Relaxed structures: amorphous SiO2/HfO2 with an oxide layer of 75% Ac and 25% Cs

Each slab has the added oxide between SiO2 below and HfO2 above. Learned potentials melted, quenched and relaxed it. DFT then relaxed only its middle, for up to 12 steps.

A slab (Ac6Cs2Hf24O106Si24), relaxed in r2SCAN:
162
Lattice="10.5 0 0 0 10.5 0 0 0 30" pbc="T T F"
O 5.556 5.339 5.282
O 2.915 6.08 5.309
O 3.831 10.454 5.321
O 4.749 7.971 5.402
O 6.627 9.704 5.425
O 1.243 9.675 5.556
O 7.293 3.114 5.834
Si 4.431 6.442 5.787
O 9.223 9.119 5.824
O 1.045 4.351 5.942
O 0.517 7.113 5.941
Si 5.069 9.499 5.861
Si 2.395 0.167 6.119
O 1.891 1.73 6.174
O 9.864 2.401 6.245
Si 1.555 5.878 6.198
Si 6.113 4.17 6.28
Si 0.204 8.68 6.332
Si 7.862 9.688 6.502
Si 0.844 2.901 6.679
Si 8.362 2.306 6.811
O 4.822 3.277 6.752
O 8.015 0.734 6.99
O 4.457 6.346 7.401
O 5.171 9.845 7.46
O 6.718 4.893 7.619
O 2.683 10.059 7.606
O 7.599 8.615 7.717
O 1.917 5.953 7.779
O 0.293 8.938 7.939
Si 4.509 2.993 8.332
O 8.348 3.036 8.282
O 0.941 3.118 8.292
Si 4.021 10.445 8.442
O 3.85 1.557 8.531
Si 3.371 5.82 8.464
Si 7.117 3.914 8.863
O 3.652 4.265 8.882
O 0.238 0.863 9.121
O 5.88 2.942 9.2
Si 7.789 8.61 9.332
Si 0.04 9.738 9.333
Si 0.264 2.385 9.54
O 8.97 9.65 9.661
O 3.354 6.607 9.86
O 8.211 7.154 9.878
O 3.989 9.781 9.873
O 6.479 9.126 10.108
O 7.769 4.581 10.182
O 5.847 6.204 10.194
O 1 9.306 10.535
Si 7.365 6.082 10.771
O 0.125 3.064 10.903
Si 5.115 9.32 10.933
Si 4.474 6.44 11.034
O 4.66 7.957 11.691
O 5.231 0.014 11.985
O 4.306 5.427 12.219
Si 0.839 9.137 12.182
O 8.485 1.477 12.323
O 7.587 6.106 12.34
O 9.67 9.355 12.35
Cs 3.048 2.592 12.364
O 1.15 7.563 12.492
Si 8.73 0.073 12.969
Ac 8.896 3.875 12.999
O 1.739 10.101 13.077
O 7.304 9.772 13.404
Si 5.727 10.342 13.541
O 10.267 5.844 13.953
Si 1.114 6.771 13.953
O 5.601 1.284 14.202
O 2.488 6.043 14.322
Ac 4.765 6.754 14.313
O 4.829 9.226 14.28
O 9.483 0.098 14.425
O 10.352 2.68 14.426
Ac 8.836 7.878 14.767
O 0.832 7.959 15.058
O 7.39 4.015 15.182
Si 9.991 1.395 15.292
Ac 2.53 9.728 15.515
O 6.815 6.802 15.658
O 0.762 0.876 16.174
O 8.713 1.581 16.311
Ac 6.276 2.073 16.287
Cs 1.622 4.108 16.275
Hf 7.165 5.209 16.72
O 3.997 7.855 16.747
O 5.116 4.367 16.911
O 4.153 0.661 17.047
O 9.133 8.638 16.996
O 9.023 5.748 17.355
Ac 9.733 0.441 18.19
O 7.653 3.632 18.317
Hf 9.867 7.613 18.467
Hf 4.762 7.814 18.474
O 0.892 9.098 18.528
O 0.697 5.903 18.647
O 6.108 6.123 18.566
O 5.984 9.546 18.618
O 0.123 2.793 18.774
Hf 4.62 4.456 18.845
Hf 4.458 0.533 18.943
O 5.32 2.451 18.879
Hf 9.478 4.493 19.024
O 3.619 6.292 19.338
O 3.586 9.129 19.542
O 2.804 3.902 19.575
O 8.803 8.94 19.647
O 2.663 1.01 19.66
O 8.002 0.995 19.806
O 8.877 6.382 19.817
Hf 1.439 2.514 20.241
Hf 6.968 2.608 20.188
Hf 1.838 5.884 20.224
Hf 1.753 9.568 20.237
Hf 7.119 9.651 20.297
Hf 7.082 5.973 20.391
O 8.259 4.126 20.657
O 5.665 4.383 20.672
O 0.954 7.699 20.744
O 6.099 7.775 20.731
O 0.473 0.687 20.76
O 5.684 0.739 20.796
O 0.518 4.353 20.803
O 1.736 2.514 22.42
O 6.986 2.514 22.418
O 1.737 6.014 22.422
O 6.987 6.016 22.42
O 1.74 9.509 22.424
O 6.988 9.512 22.42
O 4.459 2.522 22.614
O 9.709 2.513 22.612
O 4.458 6.024 22.616
O 9.71 6.017 22.616
O 4.459 9.519 22.615
O 9.711 9.513 22.615
Hf 0.325 0.764 22.902
Hf 5.574 0.77 22.901
Hf 0.324 4.265 22.902
Hf 5.574 4.273 22.902
Hf 0.328 7.765 22.907
Hf 5.577 7.771 22.904
Hf 2.989 2.52 24.004
Hf 8.237 2.513 24.002
Hf 2.989 6.021 24.008
Hf 8.239 6.014 24.005
Hf 2.992 9.518 24.009
Hf 8.24 9.513 24.005
O 1.693 0.77 24.377
O 4.135 0.771 24.426
O 6.942 0.768 24.376
O 9.384 0.764 24.427
O 1.693 4.27 24.378
O 4.135 4.272 24.428
O 6.943 4.269 24.376
O 9.384 4.262 24.425
O 1.698 7.765 24.383
O 4.141 7.772 24.435
O 6.947 7.766 24.378
O 9.389 7.766 24.433

A slab (Ac6Cs2Hf24O106Si24), relaxed in r2SCAN:
162
Lattice="10.5 0 0 0 10.5 0 0 0 30" pbc="T T F"
O 7.792 6.409 5.312
O 9.318 0.576 5.425
O 5.131 6.697 5.42
O 0.735 9.336 5.449
O 4.4 3.028 5.502
O 6.5 4.325 5.465
O 9.634 3.344 5.596
O 1.735 3.892 5.687
O 2.828 7.731 5.709
O 7.236 1.981 5.75
O 10.344 5.91 5.803
Si 6.416 5.857 5.886
Si 8.843 1.992 6.086
Si 5.953 2.95 6.067
O 9.013 8.357 6.065
Si 0.259 4.372 6.206
Si 9.833 9.723 6.162
Si 9.035 6.769 6.267
Si 2.049 9.017 6.307
Si 3.193 3.701 6.415
O 2.794 10.474 6.414
Si 3.943 6.858 6.522
O 3.531 5.275 6.896
O 3.059 2.506 7.537
O 6.294 5.914 7.516
O 9.304 1.963 7.655
O 5.747 2.725 7.656
Si 2.815 0.906 7.767
O 0.318 4.396 7.834
O 8.743 6.346 7.84
O 4.352 7.884 7.759
O 1.593 8.544 7.789
O 9.842 10.011 7.762
Si 10.226 0.905 8.489
O 1.346 0.961 8.458
Si 7.461 5.685 8.618
O 3.918 0.04 8.652
O 7.516 4.09 8.935
Si 4.25 8.953 8.991
Si 6.349 2.959 9.171
Si 0.146 5.256 9.176
O 1.173 6.502 9.266
Si 1.537 8.093 9.306
O 5.652 8.91 9.818
O 6.761 1.635 9.946
O 6.942 6.483 9.927
O 3.028 8.348 9.927
O 8.326 8.611 9.912
O 9.721 1.165 9.984
O 5.192 3.736 10.064
O 0.468 8.984 10.092
O 9.877 4.801 10.398
Si 6.91 8 10.476
Si 9.598 8.696 10.932
O 4.267 1.616 11.469
Si 4.664 3.194 11.491
Si 9.837 0.988 11.572
O 9.906 7.453 11.84
Ac 6.276 0.378 11.886
O 9.231 9.996 11.87
O 6.804 8.323 12.035
O 0.799 1.135 12.093
O 3.468 3.959 12.196
O 8.774 1.905 12.464
Cs 2.262 6.467 12.505
O 5.937 3.092 12.633
O 7.004 5.516 13.177
Ac 2.537 1.89 13.279
Si 6.537 4.127 13.739
O 4.013 10.336 13.658
Ac 8.839 6.869 13.8
O 10.489 5.207 14.022
Si 8.897 2.139 14.08
O 7.807 3.299 14.503
O 10.364 2.631 14.551
O 8.472 0.759 14.81
O 2.098 3.823 14.951
Si 0.499 4.109 15.042
O 5.634 4.306 15.095
Si 3.872 10.033 15.216
Cs 5.585 7.24 15.428
O 3.001 8.654 15.579
O 3.056 0.819 15.919
O 5.367 10.063 15.891
O 8 5.834 16.06
O 0.157 7.148 16.058
O 8.663 8.707 16.491
Hf 8.935 0.168 16.65
O 0.095 4.351 16.615
O 0.347 0.366 16.696
Ac 3.772 3.797 16.685
Hf 7.171 3.986 16.705
O 5.979 2.3 16.803
Hf 1.827 7.571 16.852
O 8.601 2.365 17.236
Hf 9.063 6.903 17.362
O 2.594 5.886 17.546
Hf 5.521 0.589 17.628
Hf 2.082 0.523 17.706
O 5.758 4.832 17.812
O 1.532 9.074 18.147
O 3.973 9.678 18.061
Hf 9.845 3.442 18.216
O 7.424 10.472 18.191
O 3.863 1.872 18.282
O 1.166 2.321 18.368
O 8.44 4.898 18.401
O 7.653 7.667 18.784
O 0.222 7.036 18.871
O 10.282 0.162 19.536
O 4.19 7.029 19.466
O 5.426 0.276 19.89
Ac 6.444 5.741 19.912
Hf 0.485 8.819 19.878
Hf 4.041 9 19.892
Hf 7.485 9.303 19.87
O 2.501 0.375 20.033
Ac 2.288 5.791 20.007
Hf 0.811 1.703 20.297
Hf 4.201 1.898 20.273
O 9.855 3.082 20.289
O 2.433 3.081 20.724
O 5.542 3.291 20.668
O 2.243 8.261 20.733
O 5.909 8.419 20.719
O 9.172 8.62 20.748
O 0.563 1.719 22.374
O 4.06 1.72 22.374
O 7.561 1.721 22.375
O 0.563 6.971 22.366
O 4.064 6.972 22.366
O 7.565 6.972 22.367
O 0.563 4.246 22.564
O 4.06 4.246 22.561
O 7.562 4.248 22.563
O 0.563 9.498 22.563
O 4.068 9.499 22.562
O 7.566 9.501 22.56
Hf 2.315 8.383 22.846
Hf 5.816 8.383 22.847
Hf 9.313 8.383 22.849
Hf 2.311 3.129 22.856
Hf 5.811 3.132 22.853
Hf 9.311 3.131 22.855
Hf 4.062 5.719 23.949
Hf 0.564 0.466 23.957
Hf 4.066 0.467 23.956
Hf 7.565 0.467 23.957
Hf 0.564 5.719 23.951
Hf 7.563 5.72 23.951
O 2.311 1.759 24.332
O 5.808 1.764 24.329
O 9.315 1.762 24.329
O 2.312 7.012 24.319
O 5.813 7.015 24.321
O 9.316 7.013 24.323
O 2.313 4.569 24.38
O 5.811 4.574 24.375
O 9.312 4.572 24.378
O 2.316 9.817 24.376
O 5.818 9.82 24.378
O 9.311 9.818 24.381

A slab (Ac6Cs2Hf24O106Si24), relaxed in r2SCAN:
162
Lattice="10.5 0 0 0 10.5 0 0 0 30" pbc="T T F"
O 3.676 7.601 5.175
O 3.082 10.198 5.309
O 5.307 5.463 5.39
O 2.122 2.226 5.471
O 2.661 4.949 5.465
O 0.123 4.007 5.666
O 5.762 9.239 5.681
Si 3.829 6.07 5.772
O 0.396 0.261 5.899
O 7.866 4.524 5.924
O 7.292 7.121 5.915
Si 4.127 9.036 5.854
Si 1.979 0.696 6.047
O 8.884 2.026 6.024
Si 1.704 3.715 6.028
O 8.358 9.813 5.978
Si 9.169 3.607 6.349
Si 6.698 5.622 6.271
Si 7.172 8.71 6.347
Si 9.377 0.523 6.477
O 3.804 6.419 7.355
O 4.008 9.13 7.47
O 2.336 0.606 7.642
O 1.901 3.538 7.631
O 6.119 5.39 7.823
O 9.402 3.874 7.934
O 7.287 8.563 7.981
O 9.405 0.626 8.104
O 8.967 6.445 8.218
Si 4.685 5.792 8.546
Si 3.455 10.267 8.466
Si 9.754 5.168 8.839
O 0.86 5.498 8.891
Si 8.414 7.812 8.892
O 4.608 0.813 8.989
Si 2.044 4.357 9.014
O 3.631 4.709 9.17
O 9.564 8.876 9.295
Si 9.522 10.484 9.571
O 2.839 9.435 9.708
O 5.018 6.776 9.793
O 0.423 0.364 10.303
O 9.242 4.831 10.293
O 7.779 7.379 10.305
O 1.671 3.567 10.384
O 8.342 0.492 10.539
Si 4.799 1.09 10.587
O 6.167 1.837 10.821
O 3.563 1.968 11.11
Si 3.277 9.304 11.255
Si 4.794 6.817 11.401
O 4.66 10.156 11.399
Si 7.526 1.43 11.624
Si 2.331 2.812 11.661
O 3.493 7.764 11.72
O 8.284 2.88 11.796
Si 8.834 4.402 11.782
Si 0.802 0.333 11.873
Si 7.595 7.122 11.868
O 4.582 5.346 11.962
O 7.735 5.547 12.224
O 6.04 7.524 12.19
O 2.094 9.9 12.156
O 1.205 1.84 12.329
O 10.07 4.553 12.766
O 8.536 8.065 12.773
O 10.098 10.278 12.771
O 2.809 3.804 12.852
O 7.228 0.698 12.998
Si 4.249 4.578 13.381
Ac 1.29 5.88 13.639
Si 9.68 8.928 13.612
O 5.37 3.611 13.89
O 0.45 8.031 13.903
O 3.661 5.691 14.414
Cs 9.271 2.448 14.524
Ac 6.344 9.714 14.792
O 8.941 9.396 14.942
O 4.506 0.468 15.52
O 1.025 5.14 16.026
O 7.466 0.748 16.096
Ac 5.711 2.544 16.096
Cs 8.73 6.311 16.37
Ac 2.376 0.083 16.697
O 0.03 1.234 16.75
Hf 9.065 10.261 16.848
Ac 3.077 6.012 16.902
O 3.945 3.786 17.118
O 7.74 3.405 17.244
O 0.292 9.05 17.194
O 3.51 8.476 17.328
O 7.638 8.766 17.287
Ac 0.362 3.363 17.983
O 2.44 1.995 18.623
O 5.594 2.232 18.843
O 2.279 4.755 18.94
O 9.06 10.242 18.944
O 5.595 4.828 19.013
O 5.638 7.502 18.957
Hf 3.901 3.414 19.149
Hf 7.23 3.619 19.109
O 9.023 4.701 19.073
Hf 0.383 8.823 19.148
O 2.183 9.982 19.082
O 5.603 10.014 19.076
O 1.686 7.353 19.304
Hf 3.977 8.722 19.293
Hf 7.307 8.705 19.281
O 9.316 7.589 19.41
O 0.287 1.963 20.22
O 7.598 2.034 20.364
Hf 5.641 0.912 20.498
Hf 2.151 0.954 20.464
Hf 9.18 0.844 20.633
Hf 2.208 5.918 20.589
Hf 8.982 5.971 20.59
Hf 5.603 6.152 20.553
O 3.874 2.038 20.748
O 3.842 7.243 20.698
O 7.308 7.25 20.779
O 3.885 4.708 21.003
O 7.309 4.741 21.03
O 0.344 9.935 20.997
O 3.893 10.042 21.003
O 7.373 10.037 21.008
O 0.359 5.182 21.057
O 2.115 0.705 22.685
O 5.616 0.708 22.679
O 9.107 0.707 22.681
O 2.117 5.957 22.689
O 5.62 5.96 22.691
O 9.109 5.958 22.693
O 2.12 3.428 22.878
O 5.617 3.431 22.883
O 9.115 3.432 22.881
O 2.119 8.678 22.881
O 5.621 8.678 22.884
O 9.118 8.678 22.881
Hf 0.368 4.545 23.17
Hf 3.869 4.545 23.172
Hf 7.366 4.548 23.175
Hf 0.367 9.793 23.166
Hf 3.871 9.792 23.165
Hf 7.368 9.794 23.165
Hf 2.118 1.956 24.268
Hf 5.616 1.954 24.268
Hf 9.114 1.957 24.267
Hf 2.119 7.208 24.273
Hf 5.62 7.207 24.277
Hf 9.117 7.208 24.277
O 0.36 0.66 24.638
O 3.87 0.658 24.638
O 7.363 0.661 24.639
O 0.369 5.911 24.645
O 3.868 5.91 24.647
O 0.369 3.101 24.69
O 3.865 3.1 24.697
O 7.366 3.103 24.697
O 7.365 5.911 24.655
O 0.368 8.354 24.695
O 3.869 8.352 24.695
O 7.371 8.356 24.699

A slab (Ac6Cs2Hf24O106Si24), relaxed in r2SCAN:
162
Lattice="10.5 0 0 0 10.5 0 0 0 30" pbc="T T F"
O 2.317 4.683 5.112
O 4.77 3.497 5.306
O 10.159 4.002 5.274
O 4.715 6.122 5.383
O 7.372 3.883 5.664
Si 3.841 4.795 5.705
O 1.594 2.268 5.886
Si 1.159 3.825 5.901
O 6.919 7.622 5.916
O 6.469 1.469 6.138
Si 6.066 3.047 6.189
Si 8.874 3.632 6.226
O 2.811 0.039 6.258
O 8.157 9.908 6.259
Si 5.41 7.195 6.393
O 8.982 2.022 6.519
O 4.389 8.449 6.461
O 9.612 7.793 6.673
Si 7.846 0.887 6.815
Si 8.081 8.376 6.8
Si 2.26 1.358 7.035
Si 3.17 9.232 7.152
O 3.602 4.779 7.304
O 1.856 8.238 7.318
O 1.033 4.197 7.487
O 8.996 4.578 7.549
O 3.384 2.216 7.847
O 5.712 3.369 7.76
Si 0.318 7.854 7.794
O 5.585 6.609 7.908
O 1.217 0.791 8.137
Si 4.162 3.597 8.246
O 7.768 0.681 8.401
Si 10.361 4.846 8.401
O 7.567 8.204 8.36
O 3.718 9.927 8.528
O 0.245 6.421 8.567
O 10.392 9.069 8.77
Si 6.519 7.183 9.05
Si 0.406 10.496 9.319
O 7.255 5.87 9.629
Si 8.199 1.442 9.793
O 4.075 4.149 9.766
O 9.783 1.034 9.885
O 8.071 3.105 9.936
O 5.513 8.091 9.932
Si 4.215 9.097 9.95
O 0.096 4.495 9.982
O 2.99 8.158 10.508
O 5.179 2.096 10.582
Si 7.647 4.599 10.574
O 1.186 9.922 10.627
O 7.302 0.665 10.896
Si 4.827 3.593 11.115
O 0.435 7.132 11.107
O 4.694 10.164 11.062
Si 10.445 5.505 11.331
Si 1.569 8.414 11.285
O 6.307 4.299 11.43
Si 5.761 0.854 11.454
O 8.789 5.316 11.498
Cs 1.589 2.175 12.045
O 4.111 3.652 12.512
O 0.534 4.95 12.684
O 1.553 8.68 12.845
O 5.785 1.095 13.013
O 9.82 0.514 13.167
Ac 9.683 8.675 13.421
Ac 6.022 3.283 14.158
Cs 3.924 9.7 14.513
O 7.302 5.489 14.559
Si 9.748 1.081 14.66
O 8.749 2.351 14.92
Ac 9.934 4.858 15.008
O 0.768 1.647 15.058
O 10.223 7.321 15.124
O 9.371 10.302 15.637
O 5.84 2.062 16.048
Si 6.936 5.654 16.136
O 3.02 1.598 16.399
Si 1.485 2.069 16.48
O 5.358 5.432 16.523
O 1.241 3.679 16.626
O 7.822 4.355 16.747
O 7.579 6.95 16.874
Ac 7.937 1.61 17.296
O 10.138 5.547 17.337
Ac 10.137 8.255 17.381
O 5.722 10.317 17.506
Hf 4.687 1.458 17.604
O 0.708 1.375 17.734
O 1.789 6.581 18.35
Hf 1.197 4.719 18.47
Hf 8.512 5.251 18.505
Hf 4.686 5.396 18.525
O 5.955 2.625 18.683
O 3.181 4.048 18.687
Ac 6.459 8.423 18.863
O 1.429 9.456 18.884
O 8.521 10.103 18.851
O 6.607 5.405 19.017
O 4.264 7.253 18.99
O 3.49 0.875 19.213
O 8.527 3.269 19.245
O 8.731 7.203 19.169
Hf 1.409 0.922 19.593
Hf 2.323 7.93 19.809
O 1.122 3.082 19.879
O 10.183 5.115 19.967
Hf 6.513 3.469 20.45
O 4.891 4.673 20.496
O 6.244 10.269 20.475
O 10.152 1.134 20.621
Hf 8.351 0.013 20.784
Hf 3.248 3.528 20.846
O 0.631 7.683 20.794
Hf 9.699 3.222 20.907
Hf 4.404 0.342 21.032
Hf 9.417 6.869 21.025
O 3.262 9.095 21.106
O 5.086 2.232 21.165
O 8.072 4.966 21.338
O 2.541 1.567 21.413
O 7.865 1.981 21.38
O 2.368 5.132 21.424
O 8.184 8.586 21.37
O 3.921 10.469 23.05
O 3.919 3.471 23.054
O 9.17 3.468 23.058
O 3.915 6.978 23.052
O 9.167 6.967 23.056
O 9.173 10.462 23.058
O 1.394 3.471 23.246
O 1.391 6.972 23.246
O 6.642 6.969 23.248
O 1.396 10.47 23.245
O 6.647 3.469 23.252
O 6.647 10.469 23.251
Hf 2.512 1.72 23.535
Hf 7.762 1.718 23.544
Hf 2.508 5.223 23.537
Hf 7.759 5.221 23.542
Hf 2.511 8.721 23.534
Hf 7.76 8.719 23.541
Hf 5.175 3.468 24.638
Hf 10.427 3.468 24.639
Hf 5.172 6.971 24.637
Hf 10.425 6.969 24.638
Hf 5.175 10.468 24.636
Hf 10.43 10.466 24.637
O 3.883 1.722 25.007
O 9.136 1.721 25.013
O 3.879 5.225 25.008
O 9.133 5.221 25.012
O 3.882 8.725 25.008
O 9.133 8.718 25.014
O 1.076 1.718 25.059
O 6.323 1.718 25.064
O 1.073 5.22 25.061
O 6.32 5.22 25.064
O 1.075 8.72 25.061
O 6.323 8.717 25.064

A slab (Ac6Cs2Hf24O106Si24), relaxed in r2SCAN:
162
Lattice="10.5 0 0 0 10.5 0 0 0 30" pbc="T T F"
O 1.498 8.148 5.139
O 9.318 9.075 5.241
O 4.139 8.991 5.268
O 6.758 9.815 5.508
O 3.448 6.298 5.559
Si 2.994 7.885 5.742
Si 0.307 8.926 5.93
O 0.81 10.486 6.033
Si 5.265 9.789 6.194
Si 8.231 9.89 6.167
O 5.073 0.924 6.369
O 8.931 0.849 6.558
O 4.364 3.748 6.599
O 0.397 2.699 6.811
Si 3.603 5.219 6.819
Si 0.012 1.104 6.921
Si 4.455 2.186 7.206
O 2.082 4.79 7.25
O 2.825 8.132 7.349
O 10.45 8.149 7.348
O 2.952 1.601 7.404
O 5.263 8.869 7.572
O 8.076 9.159 7.6
Si 1.056 3.74 7.92
O 4.382 6.175 7.927
O 8.307 6.559 8.019
Si 4.171 7.804 8.208
Si 9.045 8.014 8.178
O 0.596 0.721 8.419
O 5.297 2.321 8.605
Si 2.056 1.378 8.738
O 6.665 4.502 8.72
O 10.365 4.466 8.726
O 1.802 2.928 9.141
Si 7.632 5.696 9.282
Si 5.842 3.46 9.595
O 9.418 8.368 9.71
O 4.047 8.146 9.765
O 2.769 0.52 9.865
Cs 6.326 10.368 10.05
O 4.562 4.127 10.312
O 8.647 4.995 10.297
Si 10.18 4.528 10.377
O 6.854 6.653 10.38
O 6.798 2.733 10.654
O 0.834 5.505 10.904
Si 9.306 8.402 11.332
O 10.151 3.271 11.385
Si 3.665 8.197 11.356
Si 2.875 0.664 11.485
O 2.357 7.334 11.638
O 3.607 2.078 11.74
O 7.728 8.738 11.732
Si 4.065 3.638 11.778
O 3.608 9.758 11.848
O 9.136 6.88 11.923
Si 7.485 7.095 11.856
O 10.422 9.301 11.989
Si 1.772 5.896 12.176
O 4.854 7.541 12.201
O 1.536 0.76 12.322
Si 6.66 2.467 12.286
O 2.941 4.67 12.261
O 6.329 0.999 12.681
O 9.497 1.147 12.688
O 5.413 3.576 12.719
Si 9.578 2.771 12.852
Si 0.19 0.089 12.97
O 7.972 3.23 12.965
O 6.825 6.558 13.216
O 1.263 5.989 13.65
Si 5.315 7.142 13.721
O 10.4 3.169 14.145
O 4.634 5.9 14.486
O 0.393 10.226 14.487
O 5.282 8.381 14.732
Ac 6.425 3.924 15.131
Ac 2.373 4.344 15.137
Ac 3.552 0.164 15.646
O 2.222 2.038 15.636
Cs 10 7.506 15.563
O 5.457 1.665 15.865
Ac 10.455 1.397 16.302
O 7.342 5.795 16.301
O 8.078 2.529 16.547
O 4.747 4.599 16.868
Ac 5.464 7.059 16.929
O 1.342 5.058 17.003
O 1.58 10.1 17.181
Hf 6.745 1.175 17.254
O 8.3 10.293 17.347
O 5.094 9.809 17.456
Ac 8.407 4.48 18.224
O 6.279 2.791 18.543
O 10.495 3.308 18.703
Hf 4.764 4.294 18.84
O 2.981 3.41 18.896
Hf 1.401 4.773 18.931
O 3.37 5.98 18.915
O 10.198 6.048 18.919
O 10.209 0.832 18.969
O 6.344 5.717 18.977
O 3.204 0.855 19.08
Hf 1.464 10.176 19.128
O 6.667 0.379 19.276
Hf 8.65 9.986 19.318
Hf 4.689 9.987 19.414
O 2.868 8.849 19.739
O 10.465 8.88 19.695
O 8.072 8.126 19.887
O 5.23 8.147 20.01
O 8.332 3.082 20.398
Hf 10.208 2.232 20.515
Hf 9.997 7.111 20.518
Hf 6.628 2.014 20.575
Hf 3.041 2.226 20.616
Hf 6.657 6.832 20.608
Hf 3.332 7.082 20.552
O 4.916 3.168 20.662
O 1.361 3.396 20.854
O 1.436 6.253 20.888
O 8.491 0.598 21.048
O 1.405 0.787 21.003
O 4.903 0.633 21.104
O 4.878 5.875 21.148
O 8.426 5.894 21.094
O 3.151 1.872 22.71
O 6.671 1.874 22.715
O 10.166 1.88 22.716
O 3.167 7.125 22.713
O 6.649 7.128 22.715
O 10.168 7.129 22.71
O 3.16 4.596 22.897
O 6.656 4.602 22.903
O 10.161 4.606 22.913
O 3.164 9.848 22.905
O 6.668 9.852 22.913
O 10.166 9.852 22.902
Hf 1.415 0.47 23.196
Hf 4.914 0.463 23.194
Hf 8.418 0.471 23.202
Hf 1.414 5.719 23.194
Hf 4.906 5.721 23.198
Hf 8.409 5.717 23.196
Hf 3.158 3.132 24.291
Hf 6.659 3.135 24.293
Hf 10.162 3.133 24.299
Hf 3.163 8.382 24.297
Hf 6.662 8.381 24.299
Hf 10.166 8.385 24.293
O 1.41 1.841 24.671
O 4.909 1.841 24.658
O 8.416 1.843 24.673
O 1.415 4.284 24.722
O 4.906 4.282 24.722
O 8.404 4.282 24.721
O 1.415 7.092 24.665
O 4.908 7.089 24.676
O 8.411 7.092 24.662
O 1.413 9.534 24.723
O 4.913 9.531 24.724
O 8.418 9.532 24.725

A slab (Ac6Cs2Hf24O106Si24), relaxed in r2SCAN:
162
Lattice="10.5 0 0 0 10.5 0 0 0 30" pbc="T T F"
O 9.98 6.447 5.123
O 8.835 9.25 5.144
O 1.002 4.284 5.469
O 8.344 1.584 5.551
Si 9.176 7.733 5.762
O 4.013 0.08 5.925
O 3.7 4.014 5.887
O 8.813 4.104 5.865
O 5.351 8.254 5.918
O 2.123 1.965 5.99
Si 10.143 5.045 5.964
O 7.734 7.048 5.954
Si 8.335 0.041 6.073
O 6.27 3.27 6.135
Si 2.203 3.553 6.295
O 1.362 9.98 6.349
Si 7.845 2.907 6.386
O 6.756 10.362 6.412
O 5.545 5.747 6.505
Si 5.262 9.753 6.541
Si 2.582 0.539 6.577
Si 6.294 7.138 6.635
Si 5.084 4.227 6.703
O 10.095 8.07 7.058
O 9.394 0.018 7.328
Si 0.196 9.522 7.414
O 10.331 5.324 7.566
O 1.98 3.914 7.883
O 7.871 2.614 8.001
O 4.989 9.603 8.128
O 2.798 0.661 8.177
O 6.611 7.559 8.182
O 4.756 4.007 8.273
Si 0.583 4.335 8.613
O 10.26 2.956 8.785
O 0.914 9.46 8.863
Si 3.446 4.28 9.193
Si 5.804 8.603 9.165
Si 8.772 2.599 9.333
O 3.381 5.852 9.415
Si 2.345 10.086 9.363
O 3.031 8.635 9.545
O 8.865 1.158 10.048
O 0.951 5.02 9.967
O 6.678 9.542 10.135
O 3.306 3.103 10.245
O 5.13 7.526 10.168
Si 3.532 7.278 10.311
O 8.178 3.693 10.354
Cs 9.024 7.402 10.353
O 5.06 1.065 10.549
O 2.461 0.548 10.647
Si 3.628 1.659 11.058
Si 5.961 10.441 11.369
Si 8.79 0.92 11.663
O 2.932 7.098 11.737
Si 8.32 3.787 12.017
O 9.742 10.175 12.01
O 7.242 0.651 12.082
O 9.134 2.335 12.403
O 9.223 5.035 12.371
O 5.107 9.589 12.38
Ac 1.025 5.714 12.465
O 3.651 1.845 12.618
O 6.95 3.737 12.824
O 10.263 7.79 13.12
Cs 5.42 6.238 13.348
O 2.486 4.312 13.436
Si 10.075 9.341 13.427
O 0.876 10.004 14.122
O 8.701 9.693 14.297
Hf 3.451 2.93 14.39
Ac 3.754 10.03 14.413
Ac 7.454 2.369 14.835
O 5.101 1.513 15.004
O 2.325 1.536 15.088
O 4.431 4.224 15.511
O 10.032 2.128 15.686
Si 8.443 9.679 15.934
Hf 0.874 0.436 15.957
O 5.96 6.434 16.21
O 5.16 9.091 16.206
O 7.545 0.436 16.317
O 7.647 8.31 16.346
O 9.941 9.579 16.517
Ac 9.409 6.422 16.702
O 2.338 9.896 16.683
O 1.448 3.727 16.791
Si 6.078 7.922 16.84
O 6.785 3.542 16.912
Si 0.077 2.922 17.005
O 1.219 6.373 17.076
Hf 5.224 4.774 17.172
Ac 5.453 0.991 17.543
O 9.442 3.96 17.498
O 0.479 1.601 17.98
O 3.849 6.104 18.027
O 3.962 3.266 18.336
Hf 2.144 4.97 18.255
O 7.897 5.992 18.471
O 5.985 7.856 18.463
O 9.582 7.91 18.506
Ac 1.431 8.412 18.5
O 7.524 1.936 18.883
Hf 7.845 3.999 18.869
O 5.907 4.602 19.4
O 1.248 6.197 19.628
O 4.856 0.094 19.658
O 1.199 3.683 19.682
Hf 8.078 7.651 19.787
Hf 4.717 6.737 19.854
O 7.822 9.659 19.9
Hf 0.956 1.715 19.988
O 1.819 10.394 19.966
Hf 4.449 3.408 20.345
O 9.124 4.261 20.325
O 3.374 8.167 20.342
Hf 7.755 0.953 20.535
O 3.567 5.146 20.472
O 9.672 1.568 20.913
Hf 0.224 5.169 20.897
Hf 3.584 10.148 20.913
O 2.858 1.972 20.977
O 6.272 7.205 20.986
O 6.047 2.138 21.057
O 9.546 6.937 21.053
O 0.859 3.566 22.631
O 4.358 3.564 22.635
O 7.862 3.569 22.637
O 0.864 8.815 22.644
O 4.373 8.818 22.642
O 7.868 8.82 22.647
O 0.864 1.041 22.826
O 4.364 1.042 22.832
O 7.864 1.045 22.838
O 0.864 6.294 22.83
O 4.364 6.295 22.829
O 7.864 6.296 22.837
Hf 2.613 2.16 23.116
Hf 6.113 2.16 23.123
Hf 9.615 2.16 23.119
Hf 2.615 7.411 23.124
Hf 6.115 7.412 23.129
Hf 9.615 7.414 23.129
Hf 0.862 4.824 24.214
Hf 4.36 4.825 24.216
Hf 7.862 4.825 24.221
Hf 0.866 10.078 24.222
Hf 4.365 10.076 24.224
Hf 7.865 10.078 24.228
O 2.612 0.728 24.647
O 9.619 0.729 24.649
O 2.611 3.535 24.585
O 6.111 3.535 24.59
O 9.613 3.536 24.588
O 2.613 5.974 24.645
O 9.615 5.975 24.649
O 2.617 8.786 24.593
O 6.116 8.788 24.598
O 9.616 8.787 24.601
O 6.112 0.728 24.652
O 6.11 5.974 24.652
